Relaxed structures: Ta7Se12

Sheets with different numbers of (001) layers were taken from layered Ta7Se12, stacked as in the bulk. Each sheet stands free in vacuum, and its atoms and in-plane lattice relaxed.

A sheet of Ta7Se12 (C2/m), 1 layer, relaxed in r2SCAN+D3(BJ):
19
Lattice="5.959 -0.0001 0 -2.9794 5.1607 0 0 0 22.9972" pbc="T T F"
Se 3.976 0 6.594
Se 0.991 1.717 6.594
Se -1.988 3.444 6.594
Ta 2.98 1.72 8.25
Ta 0 3.44 8.25
Ta 0 0 8.266
Se 3.937 0 9.947
Se 1.011 1.751 9.947
Se -1.968 3.409 9.947
Ta 0 0 11.499
Se 2.022 0 13.05
Se -1.011 1.751 13.05
Se 1.968 3.409 13.05
Ta 0 0 14.732
Ta 2.98 1.72 14.747
Ta 0 3.44 14.747
Se 1.983 0 16.404
Se -0.991 1.717 16.404
Se 1.988 3.444 16.404

A sheet of Ta7Se12 (C2/m), 1 layer, relaxed in rVV10:
19
Lattice="6.0455 -0.0001 0 -3.0227 5.2356 0 0 0 22.9972" pbc="T T F"
Se 4.037 0 6.503
Se 1.004 1.74 6.503
Se -2.018 3.496 6.503
Ta 0 0 8.211
Ta 3.023 1.745 8.188
Ta 0 3.49 8.188
Se 3.989 0 9.922
Se 1.028 1.781 9.922
Se -1.995 3.455 9.922
Ta 0 0 11.499
Se 2.056 0 13.075
Se -1.028 1.781 13.075
Se 1.995 3.455 13.075
Ta 0 0 14.786
Ta 3.023 1.745 14.809
Ta 0 3.49 14.809
Se 2.009 0 16.494
Se -1.004 1.74 16.494
Se 2.018 3.496 16.494

A sheet of Ta7Se12 (C2/m), 2 layers, relaxed in r2SCAN+D3(BJ):
38
Lattice="5.9553 -0.0001 0 -2.9775 5.1575 0 0 0 36.1252" pbc="T T F"
Se 3.975 0.001 6.674
Se 0.991 1.716 6.674
Se -1.987 3.442 6.674
Ta 0 0.001 8.348
Ta 2.978 1.72 8.332
Ta 0 3.439 8.332
Se 3.934 0.001 10.03
Se 1.011 1.751 10.03
Se -1.966 3.407 10.03
Ta 0 0.001 11.577
Se 2.02 0.001 13.134
Se -1.009 1.75 13.134
Se 1.968 3.409 13.135
Ta 0.001 0.001 14.82
Ta 2.978 1.72 14.834
Ta 0 3.439 14.834
Se 1.983 0.001 16.485
Se -0.991 1.718 16.485
Se 1.987 3.441 16.485
Se 2.976 1.721 19.64
Se 0.003 3.438 19.64
Se 2.976 5.155 19.64
Ta 1.985 0 21.291
Ta -0.993 1.719 21.291
Ta 1.985 3.438 21.305
Se 0.017 0.03 22.99
Se 2.995 1.689 22.991
Se -0.035 3.438 22.991
Ta 1.985 3.438 24.548
Se 3.952 0.031 26.095
Se 0.974 1.688 26.095
Se -1.949 3.438 26.095
Ta 1.985 0 27.793
Ta -0.993 1.719 27.793
Ta 1.985 3.438 27.777
Se 0.995 1.723 29.451
Se 3.966 3.438 29.451
Se 0.995 5.154 29.451

A sheet of Ta7Se12 (C2/m), 2 layers, relaxed in rVV10:
38
Lattice="6.045 -0.0001 0 -3.0224 5.2352 0 0 0 36.1252" pbc="T T F"
Se 4.038 0.001 6.501
Se 1.004 1.739 6.501
Se -2.018 3.497 6.501
Ta 0 0.001 8.21
Ta 3.023 1.746 8.187
Ta 0 3.491 8.187
Se 3.989 0.001 9.921
Se 1.029 1.782 9.921
Se -1.994 3.455 9.921
Ta 0 0.001 11.494
Se 2.055 0.001 13.076
Se -1.027 1.781 13.076
Se 1.996 3.456 13.076
Ta 0.001 0.001 14.791
Ta 3.023 1.746 14.812
Ta 0.001 3.491 14.812
Se 2.01 0.001 16.494
Se -1.004 1.741 16.494
Se 2.018 3.496 16.494
Se 3.02 1.749 19.631
Se 0.005 3.49 19.631
Se 3.02 5.23 19.631
Ta 2.015 0 21.313
Ta -1.008 1.745 21.313
Ta 2.015 3.49 21.334
Se 0.02 0.034 23.049
Se 3.042 1.71 23.049
Se -0.04 3.49 23.049
Ta 2.015 3.49 24.631
Se 4.009 0.036 26.204
Se 0.987 1.709 26.204
Se -1.973 3.49 26.204
Ta 2.015 0 27.939
Ta -1.008 1.745 27.939
Ta 2.015 3.49 27.915
Se 1.011 1.751 29.624
Se 4.023 3.49 29.624
Se 1.011 5.229 29.624
